Relaxed structures from a DFT study of interstitial W in GeSi3 (P-4m2)

They can include metastable forms and reference structures, such as a clean host or a free molecule. Learned potentials proposed many of the starting structures, and made any amorphous part.

A periodic cell (Ge12Si36W, charge -4), relaxed in DD-RSH-CAM:
49
Lattice="-3.8855 -7.7711 -5.4926 3.8855 -7.7711 5.4926 -7.7711 3.8855 5.4926" pbc="T T T"
Si -1.924 -9.709 -2.714
Si -5.864 -5.849 -2.724
Si -1.931 -3.911 -1.469
Si -1.945 -11.678 -1.414
Si -5.842 -7.775 -1.409
Si -1.946 -7.726 -1.446
Si -5.823 -3.885 -1.436
Ge -3.887 -11.661 0.035
Ge -0.013 -11.642 -0.019
Ge -3.877 -7.767 0.009
Ge -0.004 -7.777 0.009
Ge -7.741 -3.904 0.013
Ge -3.853 -3.873 -0.032
Ge -0.001 -3.856 0.001
Ge -7.745 -7.766 0.076
Si -3.926 -9.704 1.437
Si 0.009 -9.738 1.401
Si -3.895 -5.799 1.393
Si -0.011 -5.815 1.387
Si -3.881 -1.951 1.404
Si -7.639 -1.943 1.404
Si 0.035 -1.91 1.412
Si -0.099 -13.561 1.462
Si -7.761 -5.819 1.452
Si -1.941 -9.73 2.732
Si -1.951 -5.809 2.741
Si -9.677 -1.942 2.683
Si -1.923 -1.944 2.741
Si -5.858 -9.731 2.773
Si -5.791 -5.779 2.771
Si -5.78 -1.936 2.809
Si -5.891 -7.729 3.923
Si -5.854 -11.69 4.003
Si -1.952 -7.782 4.048
Si 1.936 -7.766 4.066
Si -5.811 -3.874 4.116
Si -1.939 -3.879 4.081
Si -5.792 -0.006 4.132
W -5.84 -9.694 5.513
Ge -3.862 -7.787 5.472
Ge -0.01 -7.785 5.511
Ge 3.843 -7.747 5.519
Ge -3.868 -3.927 5.529
Si -3.898 -5.879 6.9
Si -0.041 -5.849 6.907
Si -3.886 -1.969 6.922
Si -5.826 -5.834 8.24
Si -5.832 -1.95 8.225
Si -1.97 -5.864 8.276

A periodic cell (Ge12Si36W, charge -3, net moment 1 μB), relaxed in DD-RSH-CAM:
49
Lattice="-3.8855 -7.7711 -5.4926 3.8855 -7.7711 5.4926 -7.7711 3.8855 5.4926" pbc="T T T"
Ge -3.898 -7.783 -5.44
Si -1.917 -9.736 -2.702
Si -5.862 -5.862 -2.718
Si -1.95 -11.694 -1.398
Si -5.835 -7.797 -1.395
Si -1.931 -7.762 -1.423
Si -5.821 -3.898 -1.43
Si -1.932 -3.913 -1.444
Ge -0.024 -11.642 0.005
Ge -3.866 -7.794 0.017
Ge 0.009 -7.791 0.021
Ge -7.735 -3.942 0.029
Ge -3.859 -3.893 -0.03
Ge -0.001 -3.88 0.014
Ge -7.755 -7.798 0.071
Si -3.915 -9.73 1.444
Si 0.014 -9.741 1.425
Si -3.873 -5.816 1.392
Si -0.003 -5.834 1.403
Si -7.673 -1.962 1.424
Si -3.874 -1.976 1.41
Si 0.043 -1.945 1.428
Si -0.067 -13.576 1.493
Si -7.757 -5.86 1.464
Si -1.938 -9.74 2.745
Si -9.673 -1.958 2.73
Si -5.853 -9.762 2.769
Si 1.953 -9.727 2.763
Si 1.941 -5.857 2.754
Si -5.774 -5.805 2.759
Si -1.944 -5.841 2.753
Si -5.785 -1.973 2.799
Si -1.921 -1.962 2.752
Si -5.956 -7.757 3.929
Si -5.806 -11.727 4.035
Si -1.956 -7.8 4.074
Si 1.958 -7.785 4.093
Si -5.81 -3.908 4.114
Si -1.947 -3.905 4.093
Si -5.808 -0.026 4.127
W -5.845 -9.71 5.514
Ge -3.886 -7.805 5.481
Ge -0.001 -7.799 5.519
Ge -3.878 -3.943 5.526
Ge -0.011 -3.902 5.526
Si -3.906 -5.894 6.894
Si -0.038 -5.853 6.911
Si -3.891 -1.99 6.925
Si -1.976 -5.881 8.264

A periodic cell (Ge12Si36W, charge +3, net moment 1 μB), relaxed in DD-RSH-CAM:
49
Lattice="-3.8855 -7.7711 -5.4926 3.8855 -7.7711 5.4926 -7.7711 3.8855 5.4926" pbc="T T T"
Si -1.947 -9.718 -2.73
Si -5.863 -5.817 -2.736
Si -1.931 -5.833 -2.651
Si -1.962 -11.669 -1.422
Si -5.811 -7.78 -1.413
Si -1.945 -7.807 -1.387
Si -5.801 -3.854 -1.421
Si -1.955 -3.857 -1.386
Ge -3.896 -11.626 -0.005
Ge -0.028 -11.59 -0.017
Ge -7.75 -7.776 -0.014
Ge -3.892 -7.779 -0.001
Ge -0.011 -7.774 0.008
Ge -7.733 -3.95 -0.026
Ge -3.891 -3.888 0.013
Ge -0.013 -3.88 0.004
Ge -0.054 -0.063 -0.007
Si -3.906 -9.704 1.44
Si 0.009 -9.707 1.442
Si -7.806 -5.854 1.419
Si -3.849 -5.846 1.396
Si -0.008 -5.825 1.397
Si -0.001 -1.957 1.445
Si -3.875 -1.946 1.4
Si -0.001 -13.604 1.469
Si -7.765 -1.924 1.473
Si -1.952 -9.706 2.735
Si -5.82 -5.751 2.659
Si -1.93 -5.815 2.747
Si 1.924 -5.82 2.728
Si -5.845 -9.729 2.765
Si 1.941 -9.715 2.762
Si -5.784 -1.954 2.761
Si -1.955 -1.948 2.754
Si -1.9 -7.774 4.045
Si 1.927 -7.752 4.049
Si -5.843 -11.789 4.077
Si -5.803 -7.646 4.081
Si -5.837 -3.9 4.127
Si -1.943 -3.881 4.086
Si -5.841 0.002 4.115
W -5.821 -9.719 5.445
Ge 0.01 -7.782 5.487
Ge -3.812 -7.722 5.462
Ge -3.871 -3.881 5.494
Si 0.027 -5.81 6.846
Si -3.916 -5.816 6.907
Si -3.899 -1.945 6.92
Si -1.923 -5.91 8.148
